Relaxed structures from a DFT study of gaseous Hacac; name: acetylacetone (enol)

They can include metastable forms and fragments. An ion may have rearranged or come apart. Learned potentials proposed many of the starting structures.

The cation of the molecule with SMILES C/C(O)=C/C(C)=O (5 C, 8 H and 2 O atoms, charge +1, doublet), relaxed in ωB97X-D3(BJ):
15
pbc="F F F"
C 2.019 0.512 1.521
C 1.229 0.315 0.287
O 1.781 0.467 -0.843
C -0.184 -0.051 0.321
C -0.931 -0.234 -0.949
C -2.372 -0.608 -0.913
O -0.302 -0.065 -2
H 3.06 0.763 1.282
H 1.559 1.318 2.119
H 1.974 -0.405 2.134
H 1.042 0.28 -1.584
H -0.677 -0.185 1.289
H -2.495 -1.56 -0.37
H -2.762 -0.704 -1.934
H -2.941 0.159 -0.361

The anion of the molecule with SMILES C/C(O)=C/C(C)=O (5 C, 8 H and 2 O atoms, charge -1, doublet), relaxed in ωB97X-D3(BJ):
15
pbc="F F F"
C 2.448 0.796 -0.064
C 1.013 0.591 -0.42
O 0.615 1.231 -1.572
C 0.082 -0.174 0.303
C -1.259 -0.316 -0.109
C -2.235 -1.15 0.698
O -1.723 0.254 -1.192
H 2.689 1.87 0.086
H 2.7 0.259 0.865
H 3.13 0.435 -0.863
H -0.369 0.973 -1.644
H 0.42 -0.674 1.218
H -2.653 -1.965 0.077
H -3.093 -0.532 1.025
H -1.766 -1.598 1.592

The neutral form of the molecule with SMILES C/C(O)=C/[C]=O (4 C, 5 H and 2 O atoms, doublet), relaxed in ωB97X-D3(BJ):
11
pbc="F F F"
C 1.592 0.087 0.093
C 0.122 -0.149 -0.029
O -0.176 -1.407 -0.333
C -0.818 0.818 0.151
C -2.215 0.493 0.013
O -2.715 -0.565 -0.253
H 2.079 -0.17 -0.851
H 2.001 -0.567 0.866
H 1.803 1.125 0.342
H -1.149 -1.493 -0.397
H -0.525 1.827 0.398

The cation of the molecule with SMILES C/C(O)=C/[C]=O (4 C, 5 H and 2 O atoms, charge +1, singlet), relaxed in ωB97X-D3(BJ):
11
pbc="F F F"
C -1.397 0.169 0.534
C -0.024 0.207 -0.028
O 0.481 1.341 -0.436
C 0.768 -0.922 -0.145
C 2.023 -0.8 -0.673
O 3.057 -0.71 -1.108
H -1.441 0.82 1.413
H -2.101 0.554 -0.211
H -1.689 -0.839 0.819
H -0.124 2.09 -0.326
H 0.447 -1.909 0.163

The anion of the molecule with SMILES C/C(O)=C/[C]=O (4 C, 5 H and 2 O atoms, charge -1, singlet), relaxed in ωB97X-D3(BJ):
11
pbc="F F F"
C -1.749 -0.112 0.002
C -0.341 0.487 -0.131
O -0.282 1.695 -0.436
C 0.742 -0.393 0.108
C 2.089 0.024 0.027
O 3.106 -0.665 0.219
H -1.74 -1.175 0.254
H -2.283 0.034 -0.942
H -2.293 0.439 0.775
H 2.212 1.094 -0.242
H 0.54 -1.428 0.367

The neutral form of the molecule with SMILES C/[C]=C/C(C)=O (5 C, 7 H and 1 O atoms, doublet), relaxed in ωB97X-D3(BJ):
13
pbc="F F F"
C 2.231 0.659 -0.518
C 0.869 0.209 -0.189
C 0.216 -0.864 0.217
C -1.261 -0.917 0.453
C -2.059 0.346 0.201
O -1.783 -1.946 0.832
H 2.536 1.494 0.133
H 2.957 -0.166 -0.388
H 2.287 1.009 -1.561
H 0.745 -1.811 0.411
H -1.681 1.162 0.836
H -3.119 0.161 0.418
H -1.938 0.664 -0.845

The cation of the molecule with SMILES C/[C]=C/C(C)=O (5 C, 7 H and 1 O atoms, charge +1, singlet), relaxed in ωB97X-D3(BJ):
13
pbc="F F F"
C 2.203 -0.363 -1.187
C 1.359 -0.398 -0.064
C 0.364 -0.299 0.719
C -0.967 0.298 -0.01
C -2.114 0.398 0.947
O -0.934 0.589 -1.159
H 3.022 0.37 -1.126
H 2.498 -1.351 -1.574
H 1.416 0.059 -1.885
H 0.314 -0.561 1.781
H -2.34 -0.6 1.355
H -2.986 0.802 0.417
H -1.835 1.056 1.786

The anion of the molecule with SMILES C/[C]=C/C(C)=O (5 C, 7 H and 1 O atoms, charge -1, singlet), relaxed in ωB97X-D3(BJ):
13
pbc="F F F"
C 0.802 0.641 -2.15
C 0.393 0.607 -0.693
C -0.134 -0.589 -0.292
C -0.596 -0.879 1.065
C -0.492 0.216 2.12
O -1.067 -1.975 1.397
H 1.876 0.895 -2.237
H 0.628 -0.303 -2.725
H 0.273 1.459 -2.676
H -0.255 -1.462 -0.973
H 0.125 -0.156 2.955
H -1.5 0.419 2.517
H -0.053 1.127 1.689

The neutral form of the molecule with SMILES [CH2]/C(O)=C/C(C)=O (5 C, 7 H and 2 O atoms, doublet), relaxed in ωB97X-D3(BJ):
14
pbc="F F F"
C 2.637 0.132 0.217
C 1.378 0.211 -0.388
O 1.329 0.575 -1.681
C 0.206 -0.08 0.327
C -1.106 -0.002 -0.284
C -2.311 -0.331 0.568
O -1.247 0.326 -1.472
H 2.723 -0.16 1.265
H 3.537 0.363 -0.357
H 0.372 0.577 -1.936
H 0.295 -0.372 1.375
H -3.226 -0.251 -0.033
H -2.368 0.362 1.423
H -2.221 -1.35 0.976

The cation of the molecule with SMILES [CH2]/C(O)=C/C(C)=O (5 C, 7 H and 2 O atoms, charge +1, singlet), relaxed in ωB97X-D3(BJ):
14
pbc="F F F"
C 1.623 0.73 -0.158
C 1.09 -0.284 -1
O 1.18 -0.995 -2.041
C 0.484 -0.245 0.284
C -0.893 0.508 0.435
C -2.02 -0.341 0.936
O -0.937 1.669 0.153
H 2.666 0.68 0.183
H 1.18 1.74 -0.274
H 1.862 -0.676 -2.67
H 0.63 -1.11 0.944
H -2.956 0.23 0.913
H -1.799 -0.652 1.97
H -2.109 -1.255 0.327

The anion of the molecule with SMILES [CH2]/C(O)=C/C(C)=O (5 C, 7 H and 2 O atoms, charge -1, singlet), relaxed in ωB97X-D3(BJ):
14
pbc="F F F"
C 2.542 0.818 -0.33
C 1.183 0.784 -0.448
O 0.55 1.723 -1.2
C 0.312 -0.206 0.185
C -1.064 -0.187 0.024
C -1.91 -1.252 0.714
O -1.715 0.676 -0.677
H 3.06 0.067 0.272
H 3.123 1.594 -0.834
H -0.434 1.495 -1.138
H 0.781 -0.978 0.8
H -2.483 -1.81 -0.047
H -2.641 -0.762 1.379
H -1.305 -1.961 1.301

The neutral form of the molecule with SMILES [CH]=C(C)O (3 C, 5 H and 1 O atoms, doublet), relaxed in ωB97X-D3(BJ):
9
pbc="F F F"
C -1.536 -0.101 -0.094
C -0.289 0.311 -0.069
C 0.9 -0.578 0.155
O 0.092 1.617 -0.245
H -2.077 -1.026 0.01
H 1.447 -0.242 1.039
H 1.572 -0.513 -0.705
H 0.593 -1.614 0.294
H -0.702 2.146 -0.385

The cation of the molecule with SMILES [CH]=C(C)O (3 C, 5 H and 1 O atoms, charge +1, singlet), relaxed in ωB97X-D3(BJ):
9
pbc="F F F"
C -0.523 -0.122 0.22
C -0.345 1.116 -0.033
C 0.533 -1.204 0.138
O -0.152 2.326 -0.148
H -1.55 -0.375 0.497
H 1.504 -0.804 -0.145
H 0.21 -1.946 -0.593
H 0.602 -1.679 1.118
H -0.28 2.688 -1.054

The anion of the molecule with SMILES [CH]=C(C)O (3 C, 5 H and 1 O atoms, charge -1, singlet), relaxed in ωB97X-D3(BJ):
9
pbc="F F F"
C -1.578 0.342 0.344
C -0.285 0.359 0.039
C 0.738 -0.743 -0.111
O 0.377 1.599 -0.22
H -1.913 -0.697 0.508
H 1.576 -0.609 0.587
H 1.17 -0.752 -1.122
H 0.276 -1.714 0.08
H -0.359 2.215 -0.104
